Relaxed structures: amorphous SiO2/HfO2 with an oxide layer of 75% Tb and 25% Th

Each slab has the added oxide between SiO2 below and HfO2 above. Learned potentials melted, quenched and relaxed it. DFT then relaxed only its middle, for up to 12 steps.

A slab (Hf24O109Si24Tb6Th2), relaxed in r2SCAN:
165
Lattice="10.5 0 0 0 10.5 0 0 0 30" pbc="T T F"
O 3.003 5.303 5.472
O 2.218 7.992 5.506
O 0.328 6.162 5.705
O 0.389 10.054 5.742
O 3.007 0.001 6.035
O 3.948 2.685 6.026
Si 1.937 6.441 6.01
O 8.006 0.011 6.163
O 9.13 8.247 6.231
Si 4.059 4.326 6.318
O 5.602 4.932 6.252
Si 1.809 9.397 6.268
O 8.254 5.712 6.47
Si 9.46 9.825 6.526
Si 9.542 6.713 6.583
Si 3.913 1.186 6.745
O 5.473 0.71 6.901
Si 6.841 5.403 7.25
Si 6.946 0.243 7.407
O 2.064 6.485 7.635
O 3.537 4.511 7.799
O 1.465 8.93 7.83
O 9.767 10.467 8.016
O 6.519 6.773 8.073
O 10.076 6.903 8.11
O 3.166 1.264 8.19
O 7.048 4.171 8.305
O 6.835 9.361 8.277
O 7.665 1.368 8.358
Si 1.074 7.456 8.471
Si 9.141 1.09 9.032
Si 6.793 7.977 9.132
O 10.055 2.446 9.268
Si 3.822 4.633 9.355
Si 3.26 1.617 9.789
O 5.268 5.107 9.792
Si 6.625 4.254 9.87
O 3.567 3.182 9.985
O 8.134 7.618 9.958
O 1.048 7.498 10.08
O 2.865 5.595 10.203
O 5.585 8.069 10.252
O 9.177 0.451 10.505
O 1.761 1.482 10.462
O 4.524 0.935 10.587
Si 0.482 2.519 10.59
O 6.406 2.831 10.559
O 7.582 5.123 10.811
O 1.013 4.015 10.9
Si 8.015 6.62 11.248
Si 5.808 1.573 11.431
Si 2.262 4.875 11.51
Si 0.439 7.096 11.509
O 7.143 0.696 11.698
O 9.54 6.299 11.695
O 9.93 2.422 11.829
Si 5.425 7.781 11.882
Si 8.777 1.135 12.014
O 1.46 6.094 12.298
O 7.006 7.367 12.281
O 4.499 6.587 12.368
O 0.181 8.378 12.387
O 4.839 9.162 12.627
O 2.871 4.079 12.746
O 2.199 9.999 12.72
O 9.857 0.197 12.921
O 5.316 2.134 12.886
Si 0.646 9.714 13.134
O 8.289 1.961 13.481
Si 3.548 9.477 13.611
Tb 0.269 4.212 13.655
O 7.89 4.876 13.842
Hf 6.748 3.163 14.035
Tb 3.625 5.95 14.292
Tb 3.362 2.374 14.412
O 1.063 2.372 14.459
O 3.162 8.168 14.505
O 5.001 4.156 14.625
O 3.589 0.14 14.775
O 0.461 9.63 14.75
O 1.764 5.079 14.966
Tb 9.812 1.173 15.069
Si 8.299 5.564 15.265
O 8.59 7.17 15.455
O 9.718 4.792 15.563
O 6.9 2.628 15.883
O 8.313 10.355 16.127
Hf 9.53 8.764 16.246
O 7.118 5.298 16.343
O 0.763 7.704 16.423
Tb 2.271 9.36 16.358
O 3.943 2.515 16.498
Hf 5.289 3.99 16.698
O 3.834 5.635 16.739
O 0.339 0.204 16.91
Th 1.057 5.613 17.005
Tb 7.419 1.153 17.779
O 5.563 0.025 18.123
O 9.172 8.28 18.137
O 2.773 8.031 18.15
O 2.506 0.1 18.252
O 9.407 2.268 18.29
O 5.758 2.693 18.339
O 5.715 5.175 18.398
Th 7.7 6.452 18.415
Hf 0.726 1.329 18.533
O 2.302 2.659 18.459
O 9.714 5.102 18.505
O 5.771 7.765 18.487
Hf 4.108 1.324 18.646
Hf 4.08 6.493 18.731
O 2.112 5.502 18.979
O 7.734 10.266 19.584
Hf 5.883 9.276 19.808
Hf 9.213 3.645 19.869
Hf 2.397 9.095 19.876
O 0.457 10.446 19.896
Hf 2.494 3.893 20.048
Hf 5.913 3.896 20.019
Hf 9.387 9.105 20.008
O 7.632 4.99 20.088
O 4.119 10.36 20.157
O 4.187 5.057 20.268
O 4.117 2.528 20.383
O 7.562 2.52 20.397
O 0.59 2.838 20.373
O 3.994 7.804 20.414
O 7.694 7.827 20.397
O 0.644 7.955 20.398
O 2.352 3.754 22.08
O 5.849 3.755 22.077
O 9.35 3.756 22.078
O 2.352 9.002 22.064
O 5.856 9.005 22.063
O 9.359 9.002 22.061
O 2.354 1.227 22.268
O 5.852 1.229 22.272
O 9.355 1.229 22.265
O 2.356 6.473 22.263
O 5.854 6.476 22.256
O 9.354 6.475 22.261
Hf 0.605 7.59 22.544
Hf 4.104 7.591 22.542
Hf 7.604 7.593 22.542
Hf 0.604 2.343 22.559
Hf 4.103 2.344 22.564
Hf 7.604 2.344 22.561
Hf 9.356 10.252 23.649
Hf 2.354 5.007 23.662
Hf 5.853 5.011 23.657
Hf 9.352 5.008 23.66
Hf 2.353 10.251 23.652
Hf 5.854 10.253 23.653
O 0.6 3.709 24.034
O 4.105 3.712 24.037
O 7.602 3.714 24.033
O 0.604 8.954 24.02
O 4.107 8.959 24.015
O 7.607 8.96 24.015
O 0.604 0.896 24.081
O 4.101 0.9 24.087
O 7.607 0.9 24.082
O 0.604 6.152 24.077
O 4.105 6.157 24.078
O 7.601 6.158 24.076

A slab (Hf24O109Si24Tb6Th2), relaxed in r2SCAN:
165
Lattice="10.5 0 0 0 10.5 0 0 0 29" pbc="T T F"
O 5.545 3.432 5.131
O 0.218 3.483 5.126
O 7.656 1.917 5.2
O 2.867 2.865 5.165
O 0.972 0.906 5.263
O 0.403 8.743 5.32
O 8.999 10.304 5.32
O 10.279 6.094 5.437
O 8.203 4.44 5.536
Si 1.363 2.436 5.653
Si 7.058 3.302 5.748
O 2.228 7.192 5.849
Si 0.024 10.211 5.841
Si 9.795 4.607 5.887
Si 4.264 2.882 6.011
Si 7.805 0.562 6.065
Si 0.621 7.326 6.06
O 6.435 10.212 6.061
O 4.045 9.175 6.31
O 4.459 1.349 6.539
Si 5.028 10.358 6.843
Si 3.308 7.849 6.858
O 4.31 6.599 7.148
O 1.403 2.57 7.275
O 6.815 3.069 7.319
O 4.238 3.925 7.268
O 10.083 4.404 7.498
O 0.079 10.281 7.479
O 8.265 0.832 7.61
O 0.199 7.421 7.645
O 2.075 5.135 7.68
Si 3.682 5.298 7.902
Si 1.043 3.939 8.075
O 2.537 8.238 8.247
O 5.268 10.115 8.422
Si 9.358 0.05 8.531
Si 6.844 3.178 8.904
Si 1.151 7.709 9.016
O 8.773 9.19 9.106
O 6.446 4.718 9.217
O 3.947 5.596 9.469
O 7.353 7.118 9.539
O 9.98 1.04 9.63
O 0.95 3.573 9.614
O 5.895 2.143 9.7
O 3.419 2.553 9.702
O 8.262 3.026 9.66
O 1.238 6.314 9.897
Si 5.167 9.599 9.929
O 4.56 8.125 10.088
Si 7.851 8.524 10.242
Si 6.974 5.769 10.297
O 0.775 8.737 10.268
O 6.649 9.565 10.537
Si 4.58 1.825 10.579
Si 2.148 3.044 10.556
O 4.338 0.224 10.723
Si 4.278 6.658 10.652
Si 0.003 1.368 11.115
Si 8.407 3.355 11.242
O 1.599 1.688 11.25
O 8.137 5.063 11.27
O 5.687 6.04 11.311
O 2.531 4.309 11.447
Si 1.75 5.767 11.383
O 8.468 8.131 11.618
O 9.828 2.733 11.684
O 3.057 6.728 11.692
Si 0.766 9.238 11.892
O 10.229 0.042 11.962
O 4.439 2.303 12.119
O 7.37 2.776 12.285
O 0.591 5.618 12.434
O 2.215 9.689 12.365
Tb 9.295 6.686 12.882
Tb 5.539 4.053 13.005
O 0.212 8.318 13.106
Tb 2.984 0.832 13.44
O 1.651 2.262 13.993
O 4.657 5.532 14.108
Tb 8.122 1.661 14.409
O 6.314 3.041 14.703
O 8.339 6.441 14.801
O 9.564 3.031 14.98
O 9.816 0.28 15.138
Tb 2.922 5.345 15.388
O 0.982 6.67 15.432
O 2.179 0.062 15.476
Th 0.57 8.901 15.5
Hf 0.72 1.914 15.698
Tb 9.935 5.04 15.771
O 1.34 3.802 16.224
Th 6.427 7.054 16.193
O 7.277 1.41 16.449
O 7.282 9.031 16.421
O 4.116 6.756 16.52
O 4.238 3.927 16.584
Hf 6.086 3.137 16.682
O 7.14 4.92 16.925
O 9.769 1.483 17.53
O 9.775 8.982 17.465
Hf 8.256 10.471 17.544
O 4.563 1.564 17.596
O 1.87 1.662 17.594
O 1.872 8.825 17.572
O 4.482 8.943 17.745
O 9.622 5.259 17.821
Hf 3.089 0.009 17.989
Hf 2.896 3.39 18.038
O 2.302 5.349 18.05
Hf 3.044 7.221 18.16
O 6.712 7.064 18.533
O 6.694 3.206 18.748
Hf 7.911 5.104 18.914
O 6.747 10.442 18.966
Hf 0.241 1.682 19.22
Hf 0.278 8.884 19.221
Hf 5.675 8.648 19.303
O 1.486 0.007 19.4
Hf 5.552 1.684 19.369
O 1.274 3.428 19.389
Hf 0.447 5.307 19.356
O 1.316 7.159 19.458
O 4.166 0.004 19.737
O 4.034 3.149 19.674
O 4.175 7.228 19.741
O 9.381 10.456 19.665
O 9.206 3.691 19.761
O 9.189 6.649 19.784
O 0.041 1.714 21.38
O 5.29 1.713 21.378
O 0.043 5.215 21.381
O 5.293 5.215 21.381
O 0.042 8.713 21.38
O 5.292 8.713 21.381
O 2.763 1.712 21.575
O 8.014 1.711 21.574
O 2.763 5.21 21.575
O 8.014 5.21 21.576
O 2.764 8.709 21.576
O 8.014 8.711 21.576
Hf 3.877 3.46 21.863
Hf 9.129 3.46 21.864
Hf 3.878 6.96 21.865
Hf 9.128 6.962 21.864
Hf 3.877 10.461 21.863
Hf 9.127 10.461 21.863
Hf 1.292 1.709 22.964
Hf 6.541 1.709 22.964
Hf 1.292 5.209 22.966
Hf 6.542 5.209 22.965
Hf 1.292 8.708 22.965
Hf 6.542 8.709 22.964
O 5.246 3.463 23.336
O 10.495 3.463 23.338
O 5.245 6.963 23.339
O 10.495 6.964 23.34
O 5.245 10.464 23.336
O 10.496 10.463 23.337
O 2.438 3.459 23.389
O 7.688 3.459 23.388
O 2.437 6.957 23.388
O 7.686 6.958 23.387
O 2.437 10.459 23.386
O 7.687 10.459 23.386

A slab (Hf24O109Si24Tb6Th2), relaxed in r2SCAN:
165
Lattice="10.5 0 0 0 10.5 0 0 0 29" pbc="T T F"
O 1.528 5.65 5.146
O 10.086 7.745 5.246
O 2.357 2.89 5.348
O 7.409 8.107 5.334
O 4.692 8.739 5.287
O 2.846 0.21 5.395
O 0.362 1.265 5.422
O 3.949 4.829 5.771
Si 0.961 7.053 5.828
O 2.122 8.178 5.766
O 8.904 10.155 5.815
Si 1.901 1.433 5.91
Si 2.369 4.428 5.901
O 8.444 2.309 6.047
Si 8.849 8.543 5.967
Si 3.306 9.261 5.994
O 6.804 4.389 6.06
Si 5.981 8.136 6.098
Si 9.491 1.085 6.267
Si 5.364 5.053 6.541
O 5.612 6.641 6.581
Si 8.04 3.655 6.87
O 9.398 4.539 7.122
O 0.579 6.617 7.345
O 1.598 4.3 7.357
O 6.166 9.104 7.405
O 1.927 1.31 7.542
O 8.875 8.168 7.541
O 3.611 9.394 7.593
O 9.86 1.13 7.854
Si 0.256 5.11 7.86
O 5.057 4.369 7.972
O 7.438 3.297 8.348
Si 4.966 9.235 8.484
Si 0.757 1.27 8.659
Si 6.267 4.11 9.116
Si 9.017 8.548 9.069
O 0.106 8.589 9.168
O 5.538 0.01 9.335
O 10.16 5.302 9.391
O 8.21 9.879 9.456
O 0.588 2.579 9.583
O 7.258 5.342 9.656
O 4.813 8.128 9.656
O 1.153 0.203 9.852
O 8.629 7.394 10.142
Si 8.711 5.78 10.2
O 2.39 8.254 10.218
Si 1.078 9.142 10.298
Si 6.884 10.407 10.253
O 5.663 3.392 10.392
O 7.237 1.377 10.762
Tb 0.935 4.157 11.038
O 3.005 4.667 11.044
Si 3.832 8.321 10.961
O 6.698 9.372 11.495
Si 6.241 2.413 11.576
O 9.24 5.414 11.685
O 0.428 9.123 11.773
O 3.851 9.728 11.769
O 4.002 7.083 11.955
Tb 10.467 0.896 12.138
O 4.944 1.596 12.113
O 2.239 1.39 12.254
Si 3.178 5.692 12.257
Si 3.681 0.673 12.532
O 1.596 6.027 12.632
O 0.06 3.044 12.67
O 7.154 3.106 12.656
Tb 10.126 7.226 12.784
O 8.623 0.063 12.948
Si 7.436 9.433 12.947
O 4.129 4.96 13.399
O 8.108 8.044 13.425
Tb 8.763 4.062 13.772
O 6.494 10.048 14.104
O 3.601 0.559 14.161
O 6.903 5.415 14.221
O 0.146 0.939 14.433
Th 1.778 2.377 14.527
Si 5.331 5.161 14.507
O 9.684 6.161 14.608
O 4.936 6.609 15.237
O 0.288 3.835 15.312
Th 8.439 0.481 15.396
O 8.165 2.781 15.501
O 5.141 3.916 15.539
O 2.275 6.272 15.62
Tb 7.812 6.98 15.713
Tb 4.947 10.164 15.681
Hf 0.458 5.561 16.14
O 9.49 8.976 16.126
Si 3.671 6.758 16.243
O 6.385 1.166 16.43
O 6.678 8.853 16.444
O 2.659 2.591 16.517
O 3.578 8.342 16.622
Hf 6.604 3.206 16.747
O 7.038 5.253 17.141
O 9.408 6.067 17.297
O 4.041 5.82 17.567
O 8.567 0.287 17.848
Hf 3.214 3.795 17.918
O 1.444 4.867 17.867
O 4.497 10.418 17.947
Hf 9.966 9.087 18.02
O 1.301 10.321 17.969
O 5.101 2.912 18.29
O 0.99 7.755 18.256
Hf 6.781 9.326 18.331
Hf 2.877 9.038 18.427
O 7.865 3.196 18.573
O 8.318 8.171 18.726
Hf 8.226 5.215 18.792
O 5.43 8.104 19.016
O 2.836 2.373 19.311
O 10.284 2.422 19.314
Hf 4.635 1.27 19.396
Hf 1.334 6.14 19.445
Hf 1.226 1.161 19.505
Hf 8.564 1.502 19.469
Hf 4.757 6.361 19.503
O 2.991 7.529 19.689
O 6.562 0.408 19.769
O 3.097 5.021 19.913
O 10.023 5.325 19.92
O 6.492 5.359 19.906
O 10.027 10.377 19.945
O 3.033 10.412 19.994
O 1.28 1.161 21.591
O 4.781 1.16 21.593
O 8.283 1.163 21.592
O 1.283 6.41 21.59
O 4.782 6.41 21.588
O 8.281 6.412 21.59
O 1.285 3.884 21.787
O 4.784 3.883 21.787
O 8.283 3.885 21.786
O 1.288 9.135 21.788
O 4.784 9.134 21.788
O 8.283 9.136 21.787
Hf 3.034 4.998 22.075
Hf 6.534 4.999 22.074
Hf 10.034 4.999 22.073
Hf 3.036 10.249 22.078
Hf 6.534 10.249 22.077
Hf 10.035 10.249 22.075
Hf 1.284 2.412 23.175
Hf 4.784 2.413 23.177
Hf 8.284 2.413 23.175
Hf 1.285 7.662 23.175
Hf 4.783 7.661 23.175
Hf 8.283 7.663 23.174
O 3.032 1.121 23.547
O 6.534 1.12 23.547
O 10.034 1.117 23.547
O 3.036 6.37 23.544
O 6.532 6.369 23.545
O 10.033 6.367 23.545
O 3.034 3.562 23.604
O 6.534 3.561 23.602
O 10.034 3.558 23.598
O 3.034 8.811 23.606
O 6.534 8.81 23.603
O 10.034 8.807 23.598

A slab (Hf24O109Si24Tb6Th2), relaxed in r2SCAN:
165
Lattice="10.5 0 0 0 10.5 0 0 0 30" pbc="T T F"
O 2.196 9.582 5.493
O 3.457 1.497 5.632
O 4.907 9.695 5.651
O 2.229 6.995 5.778
O 3.56 4.339 5.875
O 10.252 8.343 6.008
Si 3.481 10.419 6.063
Si 1.383 8.343 6.212
O 7.583 8.795 6.263
Si 2.72 5.62 6.542
Si 3.714 2.834 6.562
Si 6.082 9.27 6.728
O 9.355 0.16 6.848
O 10.402 2.577 6.773
O 1.267 4.969 6.862
Si 9.071 9.065 6.919
O 5.261 2.635 7.082
O 6.335 0.138 7.543
Si 0.986 3.529 7.536
Si 9.438 1.567 7.629
O 5.471 8.047 7.592
O 2.467 2.821 7.659
O 3.37 10.364 7.703
O 7.912 2.169 7.782
O 3.667 6.087 7.788
O 1.453 8.596 7.818
Si 6.341 1.71 7.898
O 9.073 8.654 8.508
Si 4.519 7.212 8.601
Si 2.511 9.425 8.721
O 0.241 3.894 8.91
O 10.253 1.353 9.023
O 9.43 6.233 9.248
O 3.45 8.221 9.312
O 5.957 1.854 9.466
O 5.378 6.336 9.647
Si 9.081 7.756 9.819
O 1.728 10.285 9.812
Si 0.107 5.183 9.889
O 1.365 6.202 10.206
Si 0.544 0.795 10.319
O 7.683 8.119 10.595
O 4.25 4.129 10.804
O 10.313 8.179 10.777
O 1.349 2.08 10.919
Si 6.082 1.574 11.038
Si 5.029 5.556 11.01
O 6.858 0.162 11.294
O 0.066 4.372 11.336
Si 1.103 7.371 11.335
O 5.172 8.696 11.331
O 10.063 0.28 11.469
Si 6.74 9.031 11.588
O 4.54 1.658 11.655
O 2.353 8.347 11.655
O 6.942 2.729 11.805
O 6.378 5.27 11.852
O 4.007 6.425 11.895
Si 0.904 3.148 12.035
Si 3.984 3.139 12.057
Si 3.893 8.033 12.113
O 2.487 3.343 12.722
O 0.616 6.686 12.713
Si 6.603 3.971 12.837
O 7.286 8.906 13.101
O 10.488 2.646 13.247
O 4.989 3.586 13.328
Th 9.027 0.173 13.484
O 4.098 8.375 13.634
O 7.626 4.413 13.969
Si 0.26 7.17 14.22
O 7.704 1.752 14.315
O 9.759 8.435 14.266
O 1.637 7.445 15.016
Th 9.403 3.355 15.121
O 10.228 5.853 15.085
Tb 7.59 7.882 15.192
O 10.117 0.947 15.337
Tb 3.314 3.306 15.325
O 3.333 5.447 15.368
Hf 3.812 7.509 15.401
O 7.954 9.983 15.702
O 3.938 9.599 16.137
Tb 6.685 1.27 16.228
O 1.264 3.817 16.19
O 5.653 7.455 16.152
Hf 1.495 5.832 16.41
O 5.028 2.807 16.579
O 2.592 1.44 16.731
O 1.259 9.621 16.738
O 8.142 2.734 16.815
Hf 9.804 10.064 16.793
Si 2.71 10.339 16.894
O 8.79 7.904 16.984
O 2.915 7.261 17.215
O 0.576 6.103 18.143
O 9.672 1.027 18.174
Tb 4.9 8.308 18.254
Tb 1.616 2.812 18.402
O 3.27 4.409 18.376
O 6.874 9.581 18.436
Hf 5.025 3.258 18.55
O 3.089 9.868 18.473
O 6.859 4.242 18.626
O 10.109 3.753 18.658
O 6.426 1.683 18.78
O 10.106 9.12 18.789
Hf 8.407 2.767 18.882
Tb 1.604 8.011 18.91
Hf 8.251 8.077 18.878
O 6.473 7.041 19.157
O 3.751 1.977 19.409
O 3.722 7.192 19.691
O 1.271 1.309 19.938
O 8.772 6.506 20.022
Hf 6.783 0.178 20.128
Hf 10.162 0.157 20.127
Hf 10.388 5.261 20.055
Hf 3.105 5.44 20.22
Hf 6.93 5.433 20.207
Hf 3.067 0.329 20.264
O 8.488 1.382 20.404
O 5.016 4.421 20.531
O 1.366 6.544 20.523
O 4.954 9.821 20.526
O 1.528 4.02 20.583
O 8.342 9.327 20.633
O 8.473 4.077 20.656
O 1.472 9.45 20.689
O 3.207 0.077 22.288
O 6.71 0.078 22.29
O 10.211 0.078 22.289
O 3.21 5.329 22.308
O 6.712 5.331 22.307
O 10.211 5.33 22.306
O 3.215 2.804 22.497
O 6.714 2.807 22.499
O 10.212 2.807 22.497
O 3.212 8.052 22.491
O 6.712 8.052 22.49
O 10.211 8.052 22.489
Hf 1.464 3.921 22.793
Hf 4.963 3.921 22.794
Hf 8.463 3.922 22.793
Hf 1.462 9.169 22.773
Hf 4.962 9.169 22.773
Hf 8.462 9.168 22.773
Hf 3.213 1.33 23.876
Hf 6.714 1.332 23.878
Hf 10.213 1.332 23.876
Hf 3.211 6.589 23.887
Hf 6.711 6.588 23.887
Hf 10.212 6.588 23.886
O 1.463 0.043 24.241
O 4.961 0.043 24.24
O 8.465 0.041 24.241
O 1.463 2.482 24.313
O 4.965 2.481 24.315
O 8.463 2.481 24.315
O 1.46 5.296 24.262
O 4.962 5.297 24.262
O 8.46 5.296 24.262
O 1.461 7.738 24.306
O 4.962 7.739 24.308
O 8.461 7.738 24.308

A slab (Hf24O109Si24Tb6Th2), relaxed in r2SCAN:
165
Lattice="10.5 0 0 0 10.5 0 0 0 30" pbc="T T F"
O 2.8 1.732 5.46
O 3.78 4.45 5.554
O 2.109 9.531 5.693
O 5.702 6.305 5.809
O 2.849 6.98 5.886
Si 3.501 2.99 6.243
Si 4.111 5.93 6.204
O 8.087 7.658 6.279
Si 2.239 0.499 6.391
Si 1.842 8.138 6.535
O 0.204 7.961 6.591
O 4.866 2.257 6.733
O 8.111 5.045 6.681
Si 7.133 6.383 6.681
O 0.777 1.049 6.818
O 9.102 10.183 6.796
Si 9.228 8.556 7.048
O 8.94 2.442 7.106
Si 9.775 1.052 7.405
O 2.535 3.349 7.507
O 3.264 0.193 7.672
Si 8.142 3.76 7.707
O 4.159 5.885 7.828
O 6.579 3.515 7.984
O 2.259 8.384 8.103
Si 5.511 2.351 8.207
O 6.653 6.576 8.223
O 4.837 8.443 8.237
O 8.918 8.432 8.639
Si 3.508 9.333 8.566
Si 5.133 6.892 8.671
O 6.283 1.079 8.853
O 9.939 0.973 9.025
Si 2.794 3.078 9.076
O 8.663 4.085 9.217
O 4.367 2.756 9.276
O 1.843 1.891 9.562
O 2.411 4.376 10.008
O 3.486 9.751 10.105
Si 0.412 1.541 10.204
O 4.962 6.736 10.242
Si 8.822 8.651 10.19
Si 6.873 0.718 10.342
O 7.867 9.928 10.461
Si 8.642 3.385 10.703
O 7.642 2.054 10.805
O 10.369 8.592 10.778
O 10.157 2.786 10.886
O 8.47 7.22 10.961
O 0.508 5.898 11.125
O 5.626 0.302 11.324
O 0.779 0.496 11.374
Si 1.939 5.123 11.376
Si 10.039 7.13 11.496
Si 4.255 9.945 11.509
O 2.991 6.271 11.848
Si 4.53 6.853 11.807
O 8.264 4.367 11.873
O 4.448 8.484 12.181
O 3.319 0.411 12.456
O 1.784 4.031 12.563
Si 1.685 0.4 12.701
O 5.508 6.13 12.803
O 10.068 7.411 13.088
O 1.447 9.417 13.319
O 1.259 1.659 13.647
Tb 7.023 4.705 13.574
Si 1.911 3.173 13.944
Si 0.188 8.617 13.979
O 6.871 2.606 14.142
O 3.426 2.906 14.417
O 9.694 9.747 14.55
Tb 8.446 1.174 14.739
Tb 5.103 1.434 14.741
O 8.578 5.129 15.006
O 6.784 10.442 14.956
O 1.197 3.956 15.185
O 0.756 7.771 15.233
O 4.045 5.57 15.44
Th 3.406 7.505 15.804
O 4.059 10.172 15.782
Th 10.259 5.73 16.04
Tb 3.315 3.895 16.549
O 4.983 2.291 16.742
Tb 6.908 9.131 16.705
O 8.873 0.78 16.82
Tb 10.351 9.474 16.83
Si 2.995 0.053 16.934
O 2.05 1.374 16.894
O 5.348 7.623 16.861
O 8.795 7.776 16.886
O 1.858 6.241 16.997
O 2.033 9.25 16.967
O 3.706 0.192 18.444
O 10.183 5.527 18.441
O 6.796 0.235 18.462
O 10.446 2.817 18.527
O 7.104 2.818 18.563
O 3.749 5.418 18.561
O 0.061 0.243 18.721
Hf 5.313 1.796 18.703
O 3.373 2.81 18.698
O 7.038 5.669 18.677
O 3.506 7.976 18.702
O 0.099 8.057 18.696
Hf 8.737 1.628 18.775
O 6.99 8.175 18.768
Hf 1.813 6.934 18.943
Hf 5.301 6.919 18.939
Hf 1.616 1.745 18.976
Hf 8.691 7.02 18.964
Hf 7.034 4.278 20.136
Hf 10.402 4.294 20.119
Hf 3.529 4.256 20.187
Hf 3.561 9.509 20.195
Hf 6.945 9.627 20.211
O 5.287 3.181 20.258
Hf 0.068 9.464 20.265
O 1.646 3.223 20.406
O 8.764 3.17 20.373
O 8.777 8.47 20.42
O 8.644 0.504 20.516
O 1.733 5.709 20.518
O 1.812 8.434 20.483
O 5.244 8.403 20.452
O 1.844 0.479 20.581
O 5.225 0.479 20.571
O 5.251 5.696 20.645
O 8.791 5.735 20.632
O 0.001 4.599 22.285
O 3.502 4.598 22.282
O 7.001 4.597 22.284
O 0 9.848 22.282
O 3.502 9.846 22.282
O 7.001 9.847 22.283
O 0.001 1.875 22.479
O 3.502 1.874 22.478
O 7.002 1.875 22.48
O 0.003 7.126 22.476
O 3.502 7.125 22.48
O 7.003 7.124 22.479
Hf 1.75 0.762 22.764
Hf 5.252 0.761 22.767
Hf 8.75 0.763 22.767
Hf 1.751 6.012 22.767
Hf 5.252 6.012 22.767
Hf 8.752 6.011 22.767
Hf 0.002 3.348 23.868
Hf 3.502 3.348 23.866
Hf 7.001 3.349 23.868
Hf 0.002 8.597 23.865
Hf 3.502 8.598 23.867
Hf 7.003 8.597 23.866
O 1.755 4.642 24.239
O 5.248 4.642 24.24
O 8.748 4.644 24.242
O 1.75 9.892 24.238
O 5.251 9.892 24.24
O 8.75 9.892 24.24
O 1.751 2.201 24.29
O 5.251 2.202 24.291
O 8.752 2.203 24.292
O 1.75 7.452 24.292
O 5.252 7.452 24.292
O 8.754 7.451 24.292
